Relaxed surfaces of Ge5Te6 (R-3m)

Miller indices refer to the conventional cell with roughly a = 4.2 Å, c = 60.9 Å. A slab's termination, or an adsorbate's site, needn't be the most stable one. Unless it was free, the lattice is the bulk crystal's, which may come from another functional.

A (0001) slab (5 Ge and 6 Te atoms), relaxed in RPBE:
11
Lattice="4.0681 0 0 -2.034 3.523 0 0 0 32.3224" pbc="T T F"
Te 0 0 6.277
Ge 2.034 1.174 7.799
Te 0 2.349 10.676
Ge 0 0 12.237
Te 2.034 1.174 14.412
Ge 0 2.349 16.161
Te 0 0 17.91
Ge 2.034 1.174 20.086
Te 0 2.349 21.647
Ge 0 0 24.524
Te 2.034 1.174 26.046

A (0001) slab with CO added as an adsorbate (1 C, 15 Ge, 1 O and 18 Te atoms), relaxed in RPBE with the first 27 atoms held:
35
Lattice="0 7.0461 0 -6.1021 3.523 0 0 0 32.3224" pbc="T T F"
Te 0 0 5.027
Te -2.034 3.523 5.027
Te -4.068 7.046 5.027
Ge -2.034 1.174 6.549
Ge -4.068 4.697 6.549
Ge 0 4.697 6.549
Te -4.068 2.349 9.426
Te 0 2.349 9.426
Te -2.034 5.872 9.426
Ge 0 0 10.987
Ge -2.034 3.523 10.987
Ge -4.068 7.046 10.987
Te -2.034 1.174 13.162
Te -4.068 4.697 13.162
Te 0 4.697 13.162
Ge -4.068 2.349 14.911
Ge 0 2.349 14.911
Ge -2.034 5.872 14.911
Te 0 0 16.66
Te -2.034 3.523 16.66
Te -4.068 7.046 16.66
Ge -2.034 1.174 18.836
Ge -4.068 4.697 18.836
Ge 0 4.697 18.836
Te -4.068 2.349 20.397
Te 0 2.349 20.397
Te -2.034 5.872 20.397
Ge -6.101 3.522 23.255
Ge -2.033 3.522 23.253
Ge -4.067 7.045 23.255
Te -2.033 1.174 24.775
Te -4.066 4.696 24.775
Te 0 4.697 24.775
C -4.086 4.673 29.551
O -3.297 4.071 30.112

A (0001) slab with CO2H added as an adsorbate (1 C, 15 Ge, 1 H, 2 O and 18 Te atoms), relaxed in RPBE with the first 27 atoms held:
37
Lattice="0 7.0461 0 -6.1021 3.523 0 0 0 32.3224" pbc="T T F"
Te 0 0 5.027
Te -2.034 3.523 5.027
Te -4.068 7.046 5.027
Ge -2.034 1.174 6.549
Ge -4.068 4.697 6.549
Ge 0 4.697 6.549
Te -4.068 2.349 9.426
Te 0 2.349 9.426
Te -2.034 5.872 9.426
Ge 0 0 10.987
Ge -2.034 3.523 10.987
Ge -4.068 7.046 10.987
Te -2.034 1.174 13.162
Te -4.068 4.697 13.162
Te 0 4.697 13.162
Ge -4.068 2.349 14.911
Ge 0 2.349 14.911
Ge -2.034 5.872 14.911
Te 0 0 16.66
Te -2.034 3.523 16.66
Te -4.068 7.046 16.66
Ge -2.034 1.174 18.836
Ge -4.068 4.697 18.836
Ge 0 4.697 18.836
Te -4.068 2.349 20.397
Te 0 2.349 20.397
Te -2.034 5.872 20.397
Ge -1.895 3.451 22.805
Ge -0.128 6.963 22.811
Ge -4.08 7.228 22.82
Te -4.05 4.697 24.233
Te -2.039 1.186 24.431
Te -0.008 4.709 24.432
H -2.985 3.09 26.416
C -4.098 4.647 26.559
O -3.399 3.646 27.112
O -4.715 5.474 27.164

A (0001) slab (15 Ge and 18 Te atoms), relaxed in RPBE with the first 27 atoms held:
33
Lattice="0 7.0461 0 -6.1021 3.523 0 0 0 32.3224" pbc="T T F"
Te 0 0 5.027
Te -2.034 3.523 5.027
Te -4.068 7.046 5.027
Ge -2.034 1.174 6.549
Ge -4.068 4.697 6.549
Ge 0 4.697 6.549
Te -4.068 2.349 9.426
Te 0 2.349 9.426
Te -2.034 5.872 9.426
Ge 0 0 10.987
Ge -2.034 3.523 10.987
Ge -4.068 7.046 10.987
Te -2.034 1.174 13.162
Te -4.068 4.697 13.162
Te 0 4.697 13.162
Ge -4.068 2.349 14.911
Ge 0 2.349 14.911
Ge -2.034 5.872 14.911
Te 0 0 16.66
Te -2.034 3.523 16.66
Te -4.068 7.046 16.66
Ge -2.034 1.174 18.836
Ge -4.068 4.697 18.836
Ge 0 4.697 18.836
Te -4.068 2.349 20.397
Te 0 2.349 20.397
Te -2.034 5.872 20.397
Ge -0.001 0.002 23.187
Ge -2.035 3.524 23.187
Ge -4.069 7.047 23.186
Te -2.035 1.176 24.707
Te -4.069 4.699 24.707
Te -0.001 4.699 24.707

A (0001) slab with N added as an adsorbate (15 Ge, 1 N and 18 Te atoms), relaxed in RPBE with the first 27 atoms held:
34
Lattice="0 7.0461 0 -6.1021 3.523 0 0 0 32.3224" pbc="T T F"
Te 0 0 5.027
Te -2.034 3.523 5.027
Te -4.068 7.046 5.027
Ge -2.034 1.174 6.549
Ge -4.068 4.697 6.549
Ge 0 4.697 6.549
Te -4.068 2.349 9.426
Te 0 2.349 9.426
Te -2.034 5.872 9.426
Ge 0 0 10.987
Ge -2.034 3.523 10.987
Ge -4.068 7.046 10.987
Te -2.034 1.174 13.162
Te -4.068 4.697 13.162
Te 0 4.697 13.162
Ge -4.068 2.349 14.911
Ge 0 2.349 14.911
Ge -2.034 5.872 14.911
Te 0 0 16.66
Te -2.034 3.523 16.66
Te -4.068 7.046 16.66
Ge -2.034 1.174 18.836
Ge -4.068 4.697 18.836
Ge 0 4.697 18.836
Te -4.068 2.349 20.397
Te 0 2.349 20.397
Te -2.034 5.872 20.397
Ge -0.298 0.172 22.565
Ge -2.023 3.687 23.271
Ge -4.205 6.955 23.271
N -5.093 2.941 23.821
Te -2.017 1.164 24.55
Te -4.091 4.499 24.93
Te -5.942 8.34 24.93

A (0001) slab with N added as an adsorbate (15 Ge, 1 N and 18 Te atoms), relaxed in RPBE with the first 27 atoms held:
34
Lattice="0 7.0461 0 -6.1021 3.523 0 0 0 32.3224" pbc="T T F"
Te 0 0 5.027
Te -2.034 3.523 5.027
Te -4.068 7.046 5.027
Ge -2.034 1.174 6.549
Ge -4.068 4.697 6.549
Ge 0 4.697 6.549
Te -4.068 2.349 9.426
Te 0 2.349 9.426
Te -2.034 5.872 9.426
Ge 0 0 10.987
Ge -2.034 3.523 10.987
Ge -4.068 7.046 10.987
Te -2.034 1.174 13.162
Te -4.068 4.697 13.162
Te 0 4.697 13.162
Ge -4.068 2.349 14.911
Ge 0 2.349 14.911
Ge -2.034 5.872 14.911
Te 0 0 16.66
Te -2.034 3.523 16.66
Te -4.068 7.046 16.66
Ge -2.034 1.174 18.836
Ge -4.068 4.697 18.836
Ge 0 4.697 18.836
Te -4.068 2.349 20.397
Te 0 2.349 20.397
Te -2.034 5.872 20.397
Ge 0 0 22.106
Ge -2.034 3.523 22.997
Ge -4.068 7.046 22.997
N 0 0 24.114
Te -2.012 1.161 24.608
Te -4.09 4.684 24.608
Te 0 4.723 24.608

A (0001) slab with N added as an adsorbate (15 Ge, 1 N and 18 Te atoms), relaxed in RPBE with the first 27 atoms held:
34
Lattice="0 7.0461 0 -6.1021 3.523 0 0 0 32.3224" pbc="T T F"
Te 0 0 5.027
Te -2.034 3.523 5.027
Te -4.068 7.046 5.027
Ge -2.034 1.174 6.549
Ge -4.068 4.697 6.549
Ge 0 4.697 6.549
Te -4.068 2.349 9.426
Te 0 2.349 9.426
Te -2.034 5.872 9.426
Ge 0 0 10.987
Ge -2.034 3.523 10.987
Ge -4.068 7.046 10.987
Te -2.034 1.174 13.162
Te -4.068 4.697 13.162
Te 0 4.697 13.162
Ge -4.068 2.349 14.911
Ge 0 2.349 14.911
Ge -2.034 5.872 14.911
Te 0 0 16.66
Te -2.034 3.523 16.66
Te -4.068 7.046 16.66
Ge -2.034 1.174 18.836
Ge -4.068 4.697 18.836
Ge 0 4.697 18.836
Te -4.068 2.349 20.397
Te 0 2.349 20.397
Te -2.034 5.872 20.397
Ge -1.822 3.401 22.634
Ge -0.212 6.924 22.634
Ge -4.068 7.291 22.634
Te -4.068 4.697 24.052
Te -2.034 1.174 24.259
Te 0 4.697 24.259
N -4.068 4.697 25.935

A (0001) slab with N added as an adsorbate (15 Ge, 1 N and 18 Te atoms), relaxed in RPBE with the first 27 atoms held:
34
Lattice="0 7.0461 0 -6.1021 3.523 0 0 0 32.3224" pbc="T T F"
Te 0 0 5.027
Te -2.034 3.523 5.027
Te -4.068 7.046 5.027
Ge -2.034 1.174 6.549
Ge -4.068 4.697 6.549
Ge 0 4.697 6.549
Te -4.068 2.349 9.426
Te 0 2.349 9.426
Te -2.034 5.872 9.426
Ge 0 0 10.987
Ge -2.034 3.523 10.987
Ge -4.068 7.046 10.987
Te -2.034 1.174 13.162
Te -4.068 4.697 13.162
Te 0 4.697 13.162
Ge -4.068 2.349 14.911
Ge 0 2.349 14.911
Ge -2.034 5.872 14.911
Te 0 0 16.66
Te -2.034 3.523 16.66
Te -4.068 7.046 16.66
Ge -2.034 1.174 18.836
Ge -4.068 4.697 18.836
Ge 0 4.697 18.836
Te -4.068 2.349 20.397
Te 0 2.349 20.397
Te -2.034 5.872 20.397
N -4.068 2.349 22.452
Ge -5.808 3.353 23.334
Ge -2.328 3.353 23.334
Ge -4.068 7.386 23.334
Te -2.017 1.164 24.92
Te -4.068 4.717 24.92
Te -0.017 4.687 24.92

A (0001) slab with H added as an adsorbate (15 Ge, 1 H and 18 Te atoms), relaxed in RPBE with the first 27 atoms held:
34
Lattice="0 7.0461 0 -6.1021 3.523 0 0 0 32.3224" pbc="T T F"
Te 0 0 5.027
Te -2.034 3.523 5.027
Te -4.068 7.046 5.027
Ge -2.034 1.174 6.549
Ge -4.068 4.697 6.549
Ge 0 4.697 6.549
Te -4.068 2.349 9.426
Te 0 2.349 9.426
Te -2.034 5.872 9.426
Ge 0 0 10.987
Ge -2.034 3.523 10.987
Ge -4.068 7.046 10.987
Te -2.034 1.174 13.162
Te -4.068 4.697 13.162
Te 0 4.697 13.162
Ge -4.068 2.349 14.911
Ge 0 2.349 14.911
Ge -2.034 5.872 14.911
Te 0 0 16.66
Te -2.034 3.523 16.66
Te -4.068 7.046 16.66
Ge -2.034 1.174 18.836
Ge -4.068 4.697 18.836
Ge 0 4.697 18.836
Te -4.068 2.349 20.397
Te 0 2.349 20.397
Te -2.034 5.872 20.397
H -6.101 3.522 22.16
Ge -2.036 3.525 22.843
Ge -4.071 7.047 22.843
Ge -0.001 0.001 23.712
Te -2.15 1.241 24.6
Te -0.002 4.567 24.602
Te -3.956 4.764 24.602

A (0001) slab with H added as an adsorbate (15 Ge, 1 H and 18 Te atoms), relaxed in RPBE with the first 27 atoms held:
34
Lattice="0 7.0461 0 -6.1021 3.523 0 0 0 32.3224" pbc="T T F"
Te 0 0 5.027
Te -2.034 3.523 5.027
Te -4.068 7.046 5.027
Ge -2.034 1.174 6.549
Ge -4.068 4.697 6.549
Ge 0 4.697 6.549
Te -4.068 2.349 9.426
Te 0 2.349 9.426
Te -2.034 5.872 9.426
Ge 0 0 10.987
Ge -2.034 3.523 10.987
Ge -4.068 7.046 10.987
Te -2.034 1.174 13.162
Te -4.068 4.697 13.162
Te 0 4.697 13.162
Ge -4.068 2.349 14.911
Ge 0 2.349 14.911
Ge -2.034 5.872 14.911
Te 0 0 16.66
Te -2.034 3.523 16.66
Te -4.068 7.046 16.66
Ge -2.034 1.174 18.836
Ge -4.068 4.697 18.836
Ge 0 4.697 18.836
Te -4.068 2.349 20.397
Te 0 2.349 20.397
Te -2.034 5.872 20.397
H -4.095 2.364 22.103
Ge -6.059 3.498 25.982
Ge -1.994 3.501 25.982
Ge -4.029 7.022 25.982
Te -1.993 1.15 27.511
Te -4.027 4.674 27.515
Te -6.062 8.197 27.515

A (0001) slab with OH added as an adsorbate (15 Ge, 1 H, 1 O and 18 Te atoms), relaxed in RPBE with the first 27 atoms held:
35
Lattice="0 7.0461 0 -6.1021 3.523 0 0 0 32.3224" pbc="T T F"
Te 0 0 5.027
Te -2.034 3.523 5.027
Te -4.068 7.046 5.027
Ge -2.034 1.174 6.549
Ge -4.068 4.697 6.549
Ge 0 4.697 6.549
Te -4.068 2.349 9.426
Te 0 2.349 9.426
Te -2.034 5.872 9.426
Ge 0 0 10.987
Ge -2.034 3.523 10.987
Ge -4.068 7.046 10.987
Te -2.034 1.174 13.162
Te -4.068 4.697 13.162
Te 0 4.697 13.162
Ge -4.068 2.349 14.911
Ge 0 2.349 14.911
Ge -2.034 5.872 14.911
Te 0 0 16.66
Te -2.034 3.523 16.66
Te -4.068 7.046 16.66
Ge -2.034 1.174 18.836
Ge -4.068 4.697 18.836
Ge 0 4.697 18.836
Te -4.068 2.349 20.397
Te 0 2.349 20.397
Te -2.034 5.872 20.397
Ge -0.077 7.017 22.848
Ge -1.897 3.488 22.859
Ge -4.044 7.215 22.856
Te -4.044 4.727 24.293
Te -2.006 1.208 24.442
Te -6.072 8.254 24.443
O -4.322 4.513 26.33
H -3.553 4.928 26.764

A (0001) slab with OH added as an adsorbate (15 Ge, 1 H, 1 O and 18 Te atoms), relaxed in RPBE with the first 27 atoms held:
35
Lattice="0 7.0461 0 -6.1021 3.523 0 0 0 32.3224" pbc="T T F"
Te 0 0 5.027
Te -2.034 3.523 5.027
Te -4.068 7.046 5.027
Ge -2.034 1.174 6.549
Ge -4.068 4.697 6.549
Ge 0 4.697 6.549
Te -4.068 2.349 9.426
Te 0 2.349 9.426
Te -2.034 5.872 9.426
Ge 0 0 10.987
Ge -2.034 3.523 10.987
Ge -4.068 7.046 10.987
Te -2.034 1.174 13.162
Te -4.068 4.697 13.162
Te 0 4.697 13.162
Ge -4.068 2.349 14.911
Ge 0 2.349 14.911
Ge -2.034 5.872 14.911
Te 0 0 16.66
Te -2.034 3.523 16.66
Te -4.068 7.046 16.66
Ge -2.034 1.174 18.836
Ge -4.068 4.697 18.836
Ge 0 4.697 18.836
Te -4.068 2.349 20.397
Te 0 2.349 20.397
Te -2.034 5.872 20.397
Ge -0.109 0.063 22.771
Ge -2.146 3.611 22.871
Ge -4.2 7.1 22.871
Te -2.133 1.232 24.27
Te -4.205 4.712 24.387
Te -0.081 4.808 24.387
O -4.622 2.669 25.722
H -5.012 2.894 26.589

A (0001) slab (5 Ge and 6 Te atoms), relaxed in r2SCAN+D4:
11
Lattice="4.0681 0 0 -2.034 3.523 0 0 0 32.2653" pbc="T T F"
Te 0 0 7.185
Ge 2.034 1.174 8.656
Te 0 2.349 10.973
Ge 0 0 12.518
Te 2.034 1.174 14.439
Ge 0 2.349 16.133
Te 0 0 17.826
Ge 2.034 1.174 19.747
Te 0 2.349 21.292
Ge 0 0 23.609
Te 2.034 1.174 25.08

A (1 1 -2 24) slab (35 Ge and 42 Te atoms), relaxed in r2SCAN+D4 with the first 29 atoms held:
77
Lattice="7.0461 0 0 2.3487 26.7146 0 0 0 25.2296" pbc="T T F"
Te 5.872 17.201 10.544
Ge 5.872 10.608 10.61
Ge 4.697 0.92 10.863
Te 4.697 8.019 11.186
Ge 4.697 14.734 11.214
Te 4.697 21.465 11.254
Ge 3.523 5.244 11.619
Te 3.523 11.959 11.647
Te 5.872 25.227 11.579
Ge 3.523 19.057 11.969
Ge 2.349 9.369 12.223
Te 2.349 15.962 12.157
Te 2.349 2.777 12.289
Ge 3.523 26.396 12.477
Te 1.174 6.78 12.799
Ge 8.22 13.495 12.827
Te 8.22 20.226 12.867
Ge 7.046 4.005 13.232
Te 2.349 23.988 13.192
Te 7.046 10.72 13.26
Ge 7.046 17.818 13.583
Ge 5.872 8.13 13.836
Te 5.872 14.723 13.77
Te 5.872 1.538 13.902
Ge 7.046 25.157 14.09
Te 4.697 5.541 14.412
Ge 4.697 12.256 14.44
Te 4.697 18.987 14.48
Te 5.872 22.749 14.805
Te 4.952 21.553 6.938
Ge 7.029 23.275 7.156
Te 5.985 6.714 7.421
Ge 5.927 13.352 7.572
Te 4.909 10.848 7.92
Te 5.041 24.894 7.901
Ge 4.86 4.342 7.961
Ge 4.797 17.337 8.03
Te 3.693 14.796 8.21
Te 3.554 0.858 8.342
Ge 3.711 7.814 8.568
Te 2.464 18.659 8.688
Te 2.45 5.376 8.942
Ge 3.407 21.136 8.97
Ge 2.54 11.84 9.088
Te 1.232 9.403 9.585
Te 8.313 22.642 9.576
Ge 1.372 2.25 9.681
Ge 8.209 15.948 9.733
Te 2.38 26.567 10.009
Ge 7.045 6.635 10.081
Te 7.077 13.366 10.057
Ge 7.069 20.227 10.367
Te 5.894 4.054 10.5
Te 3.554 9.437 14.98
Ge 3.637 16.481 15.115
Ge 3.561 2.688 15.234
Te 2.359 13.462 15.397
Te 2.432 0.154 15.503
Ge 2.321 6.668 15.539
Ge 3.491 23.88 15.613
Ge 0.984 11.003 15.839
Te 1.149 4.089 15.92
Te 8.311 17.991 16.058
Ge 6.902 1.388 16.383
Ge 6.864 14.736 16.403
Te 6.947 8.113 16.628
Te 2.389 21.739 16.667
Ge 5.697 5.616 16.975
Te 5.822 12.329 17.011
Ge 7.138 22.955 17.289
Te 8.278 25.501 17.318
Ge 4.52 9.11 17.536
Te 4.718 16.125 17.639
Te 4.613 2.611 17.787
Ge 3.617 0.067 17.958
Te 6.343 18.313 17.979
Te 3.41 6.72 18.128
